Relaxed structures from a DFT study of these cases:
- an O vacancy near the interface of amorphous Al2O3 on amorphous SiO2
- an O vacancy with added 2 H near the interface of amorphous Al2O3 on amorphous SiO2

They can include metastable forms and reference structures, such as a clean host or a free molecule. Learned potentials proposed many of the starting structures, and made any amorphous part.

A periodic cell (Al52HO148Si35, charge -1), relaxed in r2SCAN:
236
Lattice="11 0 0 0 11 0 0 0 24.3453" pbc="T T T"
Al 2.377 8.428 0.044
Al 5.333 1.002 0.129
Al 2.474 2.914 0.136
O 2.859 6.343 0.198
O 1.018 1.956 0.344
Si 7.118 7.437 0.283
Si 8.886 5.166 0.423
O 4.184 8.702 0.351
O 4.043 2.152 0.494
Al 5.975 4.826 0.584
O 2.391 10.302 0.574
Al 0.882 0.216 0.731
Al 10.489 2.812 0.838
O 7.63 4.361 1.132
O 9.405 1.54 1.154
O 6.037 6.552 1.171
Al 9.828 7.766 1.272
O 8.073 8.306 1.305
Al 3.836 10.007 1.617
O 5.136 0.193 1.729
O 9.544 6.035 1.657
O 1.829 8.008 1.681
O 2.604 3.691 1.759
Al 2.356 6.327 1.933
O 5.414 4.081 2.048
Al 4.138 2.943 2.177
O 10.896 3.547 2.384
O 0.615 10.861 2.47
Al 8.497 1.272 2.567
O 10.473 8.558 2.633
O 7.492 10.838 2.803
O 1.171 5.535 2.944
Al 5.415 6.798 2.914
O 5.777 8.487 2.941
Al 7.408 9.091 2.936
Al 1.226 9.183 2.883
Al 7.113 4.117 3
Al 10.297 5.141 3.022
O 7.072 2.275 3.096
Al 1.487 3.687 3.201
O 3.67 6.448 3.163
O 3.049 9.879 3.172
Al 5.918 0.863 3.262
O 4.395 1.979 3.618
O 8.741 4.377 3.696
Al 0.318 0.856 3.895
O 9.624 1.406 3.935
O 1.623 2.004 3.905
O 6.326 5.599 3.877
O 8.357 8.398 4.21
O 10.159 6.286 4.33
O 2.767 4.056 4.401
Al 10.154 8.017 4.389
O 0.972 8.534 4.502
Al 3.845 10.288 4.685
O 5.528 10.849 4.684
Al 3.038 5.74 4.756
Al 3.146 2.335 4.987
Al 9.446 2.465 5.352
O 10.854 3.513 5.359
Al 9.135 5.237 5.384
O 0.256 10.894 5.415
O 2.978 0.541 5.591
O 3.511 8.821 5.614
Al 6.203 5.935 5.722
O 4.407 5.62 5.79
O 7.933 6.369 5.923
Al 7.859 8.212 6.037
Al 1.826 8.324 5.979
O 8.394 3.674 6.077
O 2.03 6.579 6.073
O 6.013 7.707 6.109
O 7.98 10.115 6.061
Al 6.5 0.051 6.232
O 9.935 8.412 6.223
Al 9.684 10.48 6.401
Al 1.58 0.15 6.578
O 9.566 1.311 6.664
O 6.551 1.684 6.66
O 3.533 2.942 6.679
O 10.26 5.604 6.791
Al 4.692 8.53 6.873
Al 10.965 4.043 7.022
O 6.128 4.604 7.03
Al 7.145 3.184 7.174
O 5.601 9.981 7.244
Al 4.38 4.505 7.266
O 1.649 9.524 7.351
O 1.265 1.459 7.688
O 1.567 4.241 7.651
Al 9.898 7.094 7.736
Al 1.95 5.936 7.777
O 8.158 8.125 7.961
O 10.04 10.535 8.145
Al 2.509 2.799 8.232
Al 10.488 1.345 8.302
O 3.614 5.849 8.331
O 10.146 3.164 8.357
O 0.664 6.958 8.408
O 3.949 8.746 8.489
O 8.792 5.8 8.822
O 7.407 3.359 8.969
O 4.287 3.589 8.972
Al 2.394 9.366 9.012
Al 5.71 9.573 8.983
Al 8.97 9.519 9.135
H 9.998 8.155 9.163
Al 9.022 4.121 9.343
Al 7.614 7.02 9.263
O 7.339 10.28 9.344
O 6.096 7.889 9.643
O 5.065 0.086 9.699
Al 5.86 3.637 9.842
O 1.935 2.727 9.928
O 2.425 10.847 9.963
O 10.832 1.032 10.137
Al 3.735 5.324 10.142
O 1.792 5.445 10.209
Al 0.712 6.886 10.2
O 1.913 8.217 10.349
O 5.648 5.28 10.412
Al 6.694 0.569 10.482
Al 1.571 1.232 10.786
O 9.492 9.846 10.789
O 8.287 1.229 10.859
O 9.827 4.159 10.894
O 7.837 6.893 11.036
Si 9.632 0.388 11.13
O 5.904 2.371 11.093
Al 4.028 10.809 11.09
O 4.013 6.842 11.159
Al 5.875 6.969 11.231
Al 1.529 3.954 11.281
O 10.467 7.188 11.322
O 3.345 4.119 11.692
Si 2.95 7.97 11.651
O 3.714 9.314 11.895
O 5.834 10.878 11.928
O 3.101 0.971 12.054
Si 9.088 7.092 12.11
O 0.942 2.343 12.177
O 7.598 3.938 12.173
Si 9.169 4.284 12.369
Si 6.446 2.921 12.571
O 0.937 4.914 12.65
O 10.151 0.614 12.656
O 2.054 7.372 12.838
O 6.056 7.71 12.819
O 9.169 5.748 13.022
O 8.625 8.249 13.151
Si 10.761 1.986 13.269
O 5.336 3.824 13.338
Si 3.729 4 13.284
O 9.729 3.195 13.396
Si 6.114 0.215 13.482
O 6.885 1.658 13.492
Si 1.679 5.964 13.585
Si 3.259 1.085 13.684
Si 7.131 8.389 13.8
O 3.126 2.665 14.011
O 3.112 5.284 14.065
O 6.908 9.99 14.13
O 4.674 0.48 14.171
O 2.15 0.187 14.436
O 0.138 1.704 14.811
O 0.714 6.38 14.8
O 7.091 7.71 15.275
Si 1.068 0.627 15.556
O 0.26 10.375 16.139
Si 10.996 6.522 16.212
O 10.348 7.995 16.429
O 9.809 5.441 16.464
O 1.835 1.333 16.771
Si 6.877 7.832 16.859
O 5.407 7.264 17.244
Si 10.691 9.346 17.242
O 1.131 6.303 17.335
O 7.076 9.413 17.318
O 8.155 1.19 17.596
O 7.81 6.737 17.605
O 1.683 3.75 17.672
Si 8.857 5.529 17.779
O 3.195 8.284 17.898
O 8.208 4.022 17.971
O 9.441 9.979 18.027
Si 1.859 2.216 18.096
Si 7.96 10.589 18.067
Si 1.855 5.234 18.279
O 3.421 5.662 18.29
Si 4.22 7.087 18.29
O 0.713 8.999 18.432
Si 8.017 2.521 18.585
O 3.288 2.008 18.838
O 9.766 6.064 19.02
Si 2.211 8.982 18.964
O 0.736 1.681 19.163
O 6.524 2.295 19.215
O 2.67 10.494 19.181
O 7.29 10.775 19.547
O 1.121 5.209 19.736
O 4.713 7.261 19.843
Si 3.33 0.771 19.886
O 9.056 2.411 19.851
Si 6.339 0.961 20.142
O 4.835 0.416 20.216
Si 10.678 5.714 20.314
O 2.336 8.127 20.337
Si 0.783 1.37 20.771
O 9.709 4.679 21.086
Si 3.66 7.524 21.059
O 10.9 0.114 21.244
O 2.363 1.161 21.152
Si 9.596 3.105 21.229
O 0.003 6.789 21.442
O 0.112 2.613 21.546
O 6.639 1.359 21.647
O 3.351 6.2 21.915
O 4.318 8.622 22.043
O 9.927 8.951 22.103
O 8.618 2.767 22.461
Si 10.081 10.494 22.519
Si 0.016 7.867 22.633
O 8.626 0.156 22.737
Si 7.712 1.48 22.833
O 1.529 8.362 22.91
O 2.477 4.071 23.238
Si 3.412 5.371 23.303
Si 5.053 9.155 23.35
O 5.111 10.728 23.353
O 6.476 8.393 23.532
O 4.947 4.921 23.587
O 8.005 6.265 23.898
O 10.848 10.532 23.918
O 10.494 7.409 24.091
O 6.862 1.728 24.177
O 9.987 4.187 24.211

A periodic cell (Al52HO148Si35, charge -1), relaxed in r2SCAN:
236
Lattice="11 0 0 0 11 0 0 0 24.3453" pbc="T T T"
Al 2.454 2.828 0.036
Al 5.434 1.048 0.066
O 0.901 2.011 0.176
O 3.986 8.971 0.232
O 3.041 6.098 0.312
Si 7.047 7.456 0.276
O 4.05 2.09 0.38
Si 8.822 5.221 0.404
Al 5.928 4.826 0.532
O 2.178 10.604 0.605
Al 0.463 0.389 0.825
Al 10.474 2.895 0.794
O 7.589 4.389 1.097
O 9.66 1.398 1.224
O 5.972 6.553 1.151
Al 9.837 7.776 1.166
O 8.074 8.326 1.234
O 1.812 8.132 1.496
Al 3.702 10.277 1.53
O 9.485 6.082 1.636
O 5.171 0.245 1.679
O 2.545 3.47 1.712
O 5.384 3.974 1.93
Al 2.352 6.466 1.858
Al 4.119 2.842 2.094
O 10.852 3.568 2.369
O 10.492 8.555 2.527
Al 8.566 1.244 2.594
O 0.534 10.906 2.557
O 1.147 5.575 2.773
Al 1.245 9.251 2.785
O 7.549 10.816 2.787
Al 7.066 4.09 2.948
Al 5.351 6.787 2.9
Al 7.509 9.065 2.887
O 7.109 2.244 3.025
Al 10.261 5.174 2.976
O 5.928 8.398 3.022
Al 1.487 3.734 3.115
O 3.053 9.975 3.114
O 3.587 6.593 3.18
Al 5.939 0.85 3.253
O 4.384 1.975 3.603
O 8.694 4.413 3.624
O 6.115 5.457 3.801
Al 0.322 0.887 3.992
O 9.619 1.415 4.011
O 1.562 2.092 3.974
O 8.506 8.405 4.175
O 2.719 4.155 4.343
Al 10.284 7.987 4.289
O 1.067 8.498 4.333
O 10.215 6.25 4.357
O 5.543 10.785 4.646
Al 3.815 10.31 4.683
Al 2.928 5.853 4.755
Al 3.111 2.423 4.971
Al 9.097 5.157 5.344
Al 9.4 2.415 5.466
O 10.702 3.595 5.483
O 0.343 10.9 5.485
O 3.017 0.622 5.591
Al 6.068 5.825 5.64
O 7.774 6.248 5.567
O 3.394 8.899 5.665
O 4.273 5.67 5.815
Al 7.67 8.049 5.768
O 5.905 7.642 6.047
Al 1.549 8.439 6.01
O 8.289 3.62 6.065
O 1.907 6.675 6.104
O 8.066 9.977 6.077
O 10.482 8.494 6.228
Al 6.569 10.943 6.18
O 6.578 1.592 6.527
Al 9.767 10.412 6.479
Al 1.666 0.233 6.639
O 9.583 1.234 6.732
O 3.4 3.038 6.679
O 10.058 5.668 6.875
Al 4.625 8.526 6.869
O 6.005 4.512 6.952
Al 7.031 3.109 7.148
Al 10.806 4.124 7.152
H 8.324 7.748 7.188
O 5.678 9.9 7.231
Al 4.279 4.555 7.272
O 1.695 9.635 7.441
Al 9.987 7.29 7.554
O 1.254 1.52 7.744
O 1.429 4.338 7.731
Al 1.875 6.028 7.796
Al 2.421 2.9 8.266
O 3.542 5.901 8.346
O 10.102 10.515 8.256
Al 10.502 1.346 8.368
O 10.033 3.123 8.426
O 0.592 7.067 8.468
O 4.011 8.775 8.555
O 8.33 5.476 8.858
O 7.222 3.093 8.963
O 4.18 3.623 8.98
O 9.219 8.024 9.032
Al 5.771 9.567 8.985
Al 2.452 9.435 9.053
Al 8.821 3.946 9.448
Al 9.03 9.708 9.394
O 7.389 10.342 9.364
Al 7.857 6.983 9.451
O 6.306 7.896 9.608
O 5.116 0.109 9.687
Al 5.751 3.622 9.848
O 1.877 2.808 9.972
O 2.47 10.931 9.982
O 10.855 1.081 10.232
Al 3.701 5.388 10.163
O 1.772 5.522 10.261
Al 0.699 6.955 10.26
O 1.91 8.29 10.374
Al 6.709 0.659 10.487
O 5.576 5.259 10.45
Al 1.605 1.3 10.838
O 8.311 1.301 10.915
O 9.751 4.128 10.95
O 9.555 9.954 11.008
O 4.043 6.939 11.109
Al 4.067 10.875 11.086
O 5.874 2.414 11.159
O 7.83 6.781 11.21
Al 5.913 6.96 11.219
Si 9.669 0.513 11.28
Al 1.507 4.019 11.324
O 10.437 7.247 11.367
O 3.317 4.174 11.739
Si 2.979 8.039 11.654
O 3.718 9.394 11.908
O 5.858 10.929 11.931
O 3.137 1.052 12.047
Si 9.097 7.092 12.224
O 0.967 2.41 12.252
O 7.584 3.979 12.293
Si 9.161 4.31 12.449
Si 6.418 2.964 12.636
O 0.919 4.983 12.685
O 10.157 0.732 12.804
O 2.102 7.409 12.838
O 6.031 7.762 12.805
O 9.241 5.761 13.13
O 8.608 8.263 13.231
Si 3.706 4.03 13.327
Si 10.815 2.093 13.385
O 5.309 3.865 13.399
Si 6.101 0.24 13.5
O 6.856 1.69 13.544
O 9.752 3.267 13.508
Si 1.692 6.022 13.605
Si 3.249 1.114 13.682
Si 7.09 8.409 13.824
O 3.116 2.685 14.052
O 3.096 5.313 14.115
O 4.649 0.484 14.176
O 6.88 10.012 14.155
O 2.104 0.192 14.357
O 0.747 6.485 14.814
O 0.226 1.815 14.921
O 7.024 7.717 15.295
Si 1.099 0.62 15.553
O 0.206 10.408 16.104
Si 0.041 6.511 16.237
O 9.834 5.442 16.425
O 10.429 7.982 16.528
O 1.988 1.193 16.76
Si 6.877 7.791 16.889
O 1.165 6.16 17.335
O 5.439 7.161 17.298
Si 10.728 9.383 17.26
O 7.081 9.366 17.375
O 8.179 1.141 17.575
O 7.86 6.712 17.595
O 1.643 3.585 17.719
Si 8.89 5.487 17.745
O 3.151 8.065 17.838
O 8.247 3.976 17.901
Si 1.899 2.05 18.105
O 9.459 9.947 18.067
Si 7.976 10.556 18.091
Si 1.877 5.084 18.279
O 3.456 5.481 18.277
Si 4.218 6.929 18.294
O 0.815 9.162 18.419
Si 8.06 2.49 18.541
O 3.3 1.932 18.913
Si 2.309 8.922 18.904
O 9.794 5.954 19.015
O 0.782 1.352 19.09
O 3.04 10.337 19.058
O 6.564 2.297 19.168
O 7.321 10.789 19.574
O 1.159 5.111 19.74
O 9.108 2.382 19.805
O 4.672 7.158 19.85
Si 3.422 0.645 19.894
Si 6.409 1.012 20.16
Si 10.715 5.614 20.302
O 2.331 8.107 20.304
O 4.917 0.491 20.368
Si 0.812 1.185 20.723
O 2.355 0.837 21.121
O 9.767 4.589 21.123
Si 3.643 7.515 21.065
Si 9.75 3.001 21.175
O 0.314 2.592 21.316
O 10.798 0.11 21.354
O 0.052 6.728 21.384
O 6.8 1.522 21.614
O 4.309 8.701 21.949
O 3.329 6.249 21.99
O 9.886 8.85 22.059
O 8.984 2.484 22.499
Si 0.017 7.798 22.568
Si 9.996 10.367 22.563
Si 7.824 1.409 22.833
O 1.491 8.424 22.823
O 8.508 10.949 22.797
O 2.544 3.999 23.151
Si 3.474 5.303 23.304
Si 4.993 9.245 23.281
O 5.209 10.808 23.251
O 5.041 4.86 23.441
O 6.349 8.406 23.565
O 7.95 6.311 23.869
O 10.525 7.304 24.021
O 10.742 10.345 23.995
O 7.003 1.731 24.181
O 9.902 4.227 24.184
Al 2.162 8.916 24.294

A periodic cell (Al52HO148Si35, charge +1), relaxed in HSE06:
236
Lattice="11 0 0 0 11 0 0 0 24.3453" pbc="T T T"
Al 5.345 1 0.133
Al 2.384 8.306 0.072
Al 2.501 2.905 0.186
O 2.873 6.309 0.23
Si 7.118 7.407 0.298
O 1.06 1.928 0.384
Si 8.889 5.125 0.443
O 4.175 8.681 0.378
O 4.08 2.169 0.565
Al 5.991 4.82 0.619
O 2.32 10.226 0.629
Al 0.845 0.191 0.744
Al 10.529 2.786 0.835
O 9.473 1.501 1.184
O 7.636 4.335 1.19
O 6.053 6.539 1.222
Al 9.86 7.697 1.226
O 8.107 8.258 1.31
Al 3.802 10.017 1.578
O 5.126 0.167 1.737
O 9.559 5.978 1.688
O 1.879 7.926 1.739
O 2.615 3.711 1.82
Al 2.401 6.245 1.977
O 5.427 4.12 2.127
Al 4.153 2.966 2.228
O 10.947 3.522 2.383
Al 8.48 1.23 2.52
O 0.616 10.855 2.512
O 10.541 8.518 2.561
Al 1.289 9.186 2.845
O 7.48 10.81 2.781
Al 7.45 9.069 2.871
Al 7.117 4.077 3.011
Al 10.351 5.089 3.042
Al 5.459 6.733 2.968
O 7.073 2.24 3.095
O 1.198 5.522 3.054
O 5.881 8.397 3.077
Al 5.906 0.836 3.246
O 3.712 6.393 3.215
O 3.078 9.856 3.172
Al 1.493 3.674 3.292
O 4.399 1.959 3.645
O 8.792 4.203 3.736
Al 0.294 0.871 3.894
O 9.569 1.363 3.947
O 1.615 1.992 3.989
O 6.444 5.586 3.973
O 8.473 8.508 4.185
O 10.058 6.308 4.269
Al 10.23 8.019 4.265
O 2.816 4.034 4.459
O 0.967 8.592 4.522
Al 3.849 10.278 4.682
O 5.53 10.846 4.694
Al 3.04 5.727 4.806
Al 3.169 2.313 5.023
Al 9.353 2.774 5.029
O 10.871 3.677 5.16
Al 9.146 5.318 5.404
O 0.154 10.93 5.448
O 2.956 0.496 5.612
O 3.555 8.803 5.624
O 4.431 5.726 5.832
Al 6.245 5.96 5.799
Al 7.857 8.298 5.854
Al 1.89 8.301 5.962
O 8.35 3.837 6.063
O 8.024 6.502 6.074
O 1.991 6.573 6.137
O 8.014 10.158 6.099
Al 6.46 0.082 6.227
O 6.104 7.77 6.168
Al 9.524 0.072 6.261
O 9.969 8.17 6.254
O 9.632 1.753 6.547
Al 1.532 0.137 6.577
O 6.665 1.704 6.604
O 3.577 2.937 6.702
H 10.416 8.891 6.715
O 10.306 5.508 6.767
Al 10.966 3.92 6.918
Al 4.719 8.54 6.901
O 6.111 4.63 7.06
Al 7.165 3.224 7.166
Al 4.35 4.565 7.283
O 1.608 9.493 7.344
O 5.6 10.013 7.252
O 1.549 4.211 7.593
O 1.266 1.49 7.654
Al 9.783 6.834 7.74
Al 1.809 5.917 7.89
O 9.937 10.767 7.979
Al 2.535 2.824 8.234
Al 10.557 1.49 8.342
O 3.531 5.879 8.331
O 10.18 3.245 8.409
O 8.735 8.2 8.45
O 0.438 6.97 8.504
O 3.968 8.787 8.507
O 8.697 5.779 8.812
O 7.395 3.351 8.963
O 4.268 3.642 8.98
Al 2.4 9.389 9.022
Al 5.668 9.653 9.007
Al 8.885 9.842 9.079
O 7.272 10.455 9.279
Al 8.991 4.119 9.374
Al 7.739 7.119 9.447
O 6.198 7.981 9.638
O 5.018 0.155 9.716
Al 5.851 3.691 9.834
O 1.933 2.735 9.912
O 2.396 10.868 9.956
O 10.842 1.085 10.121
Al 3.721 5.342 10.127
O 1.744 5.448 10.114
Al 0.676 6.88 10.286
O 1.888 8.215 10.309
O 5.616 5.324 10.394
Al 6.642 0.687 10.513
O 9.57 9.911 10.652
Al 1.584 1.258 10.81
O 8.291 1.23 10.874
O 9.775 4.201 10.913
Si 9.657 0.433 11.125
O 5.929 2.436 11.092
O 3.99 6.877 11.12
Al 4.012 10.846 11.117
O 7.763 6.793 11.155
Al 5.843 6.993 11.24
O 10.297 7.277 11.193
Al 1.51 3.968 11.255
Si 2.926 7.994 11.624
O 3.309 4.168 11.665
O 3.688 9.332 11.859
O 5.797 10.944 11.932
O 3.06 0.988 12.062
O 0.925 2.383 12.166
O 7.587 4.003 12.243
Si 9.041 7.099 12.169
Si 9.167 4.31 12.41
O 10.192 0.612 12.635
Si 6.43 2.983 12.601
O 0.897 4.997 12.553
O 1.981 7.394 12.762
O 5.999 7.784 12.798
O 9.241 5.773 13.065
O 8.567 8.284 13.149
Si 10.768 1.991 13.282
O 5.293 3.879 13.315
Si 3.689 4.04 13.266
O 9.728 3.191 13.394
Si 6.083 0.265 13.497
O 6.853 1.706 13.496
Si 1.627 5.998 13.556
Si 3.223 1.119 13.7
Si 7.068 8.431 13.809
O 3.091 2.705 13.981
O 3.055 5.322 14.022
O 6.876 10.035 14.117
O 4.644 0.529 14.172
O 2.129 0.21 14.439
O 0.121 1.689 14.813
O 0.662 6.404 14.756
O 7.023 7.733 15.26
Si 1.046 0.614 15.579
O 0.257 10.348 16.139
Si 10.978 6.512 16.2
O 9.8 5.423 16.434
O 10.342 7.982 16.434
O 1.806 1.325 16.783
Si 6.859 7.827 16.858
O 1.144 6.268 17.273
O 5.397 7.267 17.257
Si 10.69 9.326 17.256
O 7.087 9.398 17.312
O 8.135 1.171 17.588
O 7.798 6.709 17.55
O 1.686 3.733 17.671
Si 8.833 5.497 17.743
O 8.18 3.995 17.928
O 3.199 8.283 17.937
O 9.445 9.975 18.029
Si 1.852 2.206 18.111
Si 7.96 10.575 18.067
Si 1.857 5.223 18.251
O 3.417 5.655 18.274
Si 4.215 7.075 18.303
O 0.713 8.965 18.438
Si 7.998 2.505 18.569
O 3.285 1.988 18.831
O 9.735 6.021 18.989
Si 2.204 8.972 18.994
O 0.737 1.682 19.187
O 6.52 2.276 19.226
O 2.626 10.491 19.217
O 7.286 10.758 19.543
O 1.114 5.227 19.7
O 9.049 2.418 19.824
Si 3.321 0.764 19.89
O 4.711 7.218 19.858
Si 6.325 0.934 20.133
O 4.824 0.387 20.197
Si 10.667 5.706 20.273
O 2.35 8.123 20.371
Si 0.788 1.348 20.787
O 9.743 4.665 21.084
Si 3.669 7.495 21.07
O 2.373 1.182 21.162
Si 9.577 3.096 21.207
O 10.962 0.055 21.269
O 10.983 6.807 21.379
O 0.061 2.552 21.574
O 6.601 1.3 21.656
O 3.364 6.179 21.948
O 4.334 8.578 22.071
O 9.907 8.928 22.15
O 8.555 2.793 22.419
Si 10.094 10.476 22.521
Si 10.997 7.821 22.616
O 8.661 0.187 22.708
Si 7.705 1.474 22.799
O 1.499 8.299 22.965
O 2.493 4.047 23.284
Si 3.427 5.343 23.32
Si 5.041 9.135 23.371
O 5.051 10.709 23.403
O 4.956 4.897 23.639
O 6.474 8.395 23.588
O 7.972 6.205 23.935
O 10.812 10.504 23.949
O 10.46 7.277 24.049
O 6.888 1.685 24.181
O 9.97 4.136 24.229

A periodic cell (Al52HO148Si35, charge +1), relaxed in HSE06:
236
Lattice="11 0 0 0 11 0 0 0 24.3453" pbc="T T T"
Al 2.351 8.445 0.047
Al 5.364 1.018 0.112
Al 2.49 2.908 0.134
O 2.874 6.355 0.208
Si 7.108 7.423 0.259
O 1.028 1.968 0.397
Si 8.88 5.161 0.422
O 4.15 8.751 0.355
O 4.072 2.163 0.496
Al 5.989 4.829 0.591
O 2.313 10.32 0.63
Al 0.802 0.24 0.806
Al 10.506 2.81 0.894
O 7.636 4.361 1.159
O 6.052 6.553 1.194
Al 9.842 7.773 1.209
O 9.497 1.504 1.302
O 8.081 8.312 1.254
O 9.534 6.051 1.648
Al 3.793 10.065 1.59
O 5.127 0.214 1.732
O 1.858 8.016 1.703
O 2.649 3.701 1.763
Al 2.386 6.342 1.93
O 5.433 4.112 2.086
Al 4.178 2.94 2.16
O 10.909 3.542 2.455
O 10.516 8.525 2.59
O 0.585 10.884 2.568
Al 8.507 1.253 2.653
Al 7.408 9.086 2.833
O 7.478 10.83 2.813
O 1.185 5.545 2.925
Al 5.429 6.772 2.925
Al 1.249 9.215 2.874
Al 7.126 4.104 2.994
Al 10.316 5.162 2.978
O 5.813 8.448 2.999
O 7.08 2.27 3.112
Al 1.538 3.702 3.169
O 3.68 6.444 3.197
O 3.061 9.89 3.177
Al 5.916 0.867 3.253
O 4.411 2.007 3.633
O 8.746 4.401 3.699
O 1.671 2.012 3.875
O 6.363 5.608 3.944
Al 0.304 0.932 3.966
O 9.542 1.292 4.109
O 8.395 8.378 4.088
O 10.171 6.255 4.335
Al 10.199 7.982 4.305
O 2.728 4.092 4.46
O 0.968 8.562 4.519
Al 3.854 10.3 4.673
O 5.535 10.844 4.683
Al 3.026 5.771 4.783
Al 3.15 2.36 4.977
Al 9.103 5.172 5.327
O 0.253 10.904 5.5
O 2.997 0.548 5.601
Al 9.402 2.242 5.601
O 10.93 3.053 5.563
O 3.534 8.837 5.639
O 4.399 5.73 5.832
Al 6.212 5.941 5.75
Al 7.887 8.203 5.786
O 8.017 6.383 6.047
Al 1.858 8.329 5.973
O 8.427 3.613 6.111
O 1.993 6.599 6.149
O 6.112 7.729 6.147
O 7.977 10.021 6.112
Al 6.507 0.02 6.204
O 9.847 8.356 6.169
Al 9.707 10.337 6.387
Al 1.623 0.166 6.59
O 6.657 1.654 6.566
O 3.546 2.961 6.685
O 10.313 5.435 6.682
Al 4.738 8.528 6.867
O 9.505 1.086 6.963
Al 0.019 3.915 7.032
O 6.097 4.589 7
Al 7.104 3.172 7.154
Al 4.333 4.559 7.258
O 5.602 10 7.253
O 1.654 9.512 7.404
Al 9.756 6.819 7.603
O 1.313 1.429 7.748
O 1.578 4.231 7.691
Al 1.841 5.947 7.871
H 10.97 9.599 8.241
O 10.206 10.197 8.184
Al 2.563 2.816 8.264
O 3.552 5.874 8.341
Al 10.603 1.411 8.387
O 10.162 3.139 8.401
O 0.413 6.944 8.458
O 8.695 8.053 8.492
O 4.019 8.735 8.505
O 8.691 5.652 8.732
O 7.349 3.281 8.954
O 4.255 3.61 8.974
Al 2.494 9.375 9.046
Al 5.694 9.602 8.992
Al 8.828 9.598 9.273
O 7.307 10.403 9.297
Al 8.966 4.024 9.355
Al 7.684 6.924 9.401
O 6.217 7.928 9.638
O 5.045 0.1 9.726
Al 5.829 3.647 9.841
O 1.926 2.706 9.939
O 2.431 10.845 9.983
O 10.833 0.969 10.139
Al 3.72 5.332 10.125
O 1.752 5.443 10.143
Al 0.667 6.857 10.242
O 1.899 8.185 10.282
O 5.631 5.302 10.361
Al 6.65 0.653 10.519
Al 1.605 1.223 10.838
O 9.51 9.841 10.813
O 8.292 1.204 10.893
O 9.77 4.142 10.888
O 5.914 2.401 11.105
O 7.77 6.722 11.133
O 4.002 6.848 11.127
Al 4.041 10.817 11.143
Si 9.637 0.389 11.186
Al 5.853 6.975 11.239
O 10.299 7.247 11.163
Al 1.521 3.946 11.266
Si 2.923 7.957 11.616
O 3.325 4.149 11.666
O 3.688 9.295 11.853
O 5.805 10.921 11.948
O 3.078 0.959 12.085
Si 9.045 7.057 12.142
O 0.925 2.345 12.171
O 7.586 3.973 12.218
Si 9.168 4.273 12.386
Si 6.431 2.962 12.605
O 0.901 4.942 12.58
O 10.189 0.595 12.681
O 1.966 7.36 12.742
O 6.015 7.772 12.788
O 9.26 5.735 13.037
O 8.577 8.236 13.13
Si 10.775 1.982 13.302
O 5.306 3.875 13.317
Si 3.701 4.031 13.27
O 9.717 3.165 13.387
Si 6.099 0.246 13.512
O 6.858 1.691 13.505
Si 1.623 5.972 13.558
Si 3.242 1.105 13.723
Si 7.087 8.409 13.802
O 3.114 2.693 13.986
O 3.063 5.314 14.02
O 6.911 10.017 14.107
O 4.66 0.503 14.191
O 2.141 0.212 14.469
O 0.145 1.715 14.832
O 0.663 6.403 14.751
O 7.033 7.724 15.255
Si 1.057 0.632 15.603
O 0.248 10.371 16.14
Si 10.98 6.525 16.196
O 9.796 5.442 16.425
O 10.35 7.999 16.421
O 1.81 1.34 16.81
Si 6.863 7.844 16.854
O 5.397 7.297 17.248
O 1.148 6.284 17.266
Si 10.69 9.339 17.253
O 7.094 9.42 17.29
O 8.156 1.188 17.586
O 7.796 6.727 17.552
O 1.7 3.755 17.69
Si 8.836 5.517 17.739
O 8.188 4.014 17.922
O 3.212 8.334 17.931
O 9.445 9.979 18.032
Si 1.862 2.229 18.135
Si 7.965 10.591 18.06
Si 1.863 5.253 18.258
O 3.42 5.697 18.273
Si 4.218 7.117 18.302
O 0.721 8.989 18.427
Si 8.009 2.525 18.566
O 3.298 2.006 18.843
O 9.745 6.052 18.974
Si 2.206 9 18.995
O 0.75 1.707 19.214
O 6.526 2.289 19.206
O 2.616 10.516 19.26
O 7.285 10.771 19.53
O 1.118 5.269 19.703
O 9.056 2.45 19.825
Si 3.33 0.79 19.913
O 4.717 7.26 19.854
Si 6.334 0.954 20.124
O 4.833 0.405 20.203
Si 10.669 5.752 20.268
O 2.338 8.12 20.349
Si 0.807 1.394 20.82
O 9.744 4.711 21.074
Si 3.663 7.521 21.062
O 2.396 1.237 21.186
Si 9.582 3.142 21.204
O 0.003 0.103 21.338
O 10.965 6.866 21.364
O 6.627 1.336 21.637
O 0.067 2.607 21.578
O 3.366 6.204 21.933
O 4.293 8.631 22.053
O 9.89 8.988 22.149
O 8.553 2.858 22.413
Si 10.985 7.879 22.602
Si 10.102 10.521 22.565
O 8.685 0.263 22.734
Si 7.71 1.535 22.794
O 1.487 8.374 22.931
O 2.477 4.082 23.261
Si 3.417 5.376 23.313
Si 5.032 9.165 23.347
O 5.109 10.734 23.369
O 6.44 8.379 23.536
O 4.944 4.915 23.619
O 7.972 6.228 23.894
O 10.464 7.339 24.039
O 10.788 10.504 24.013
O 6.886 1.751 24.165
O 9.979 4.155 24.265
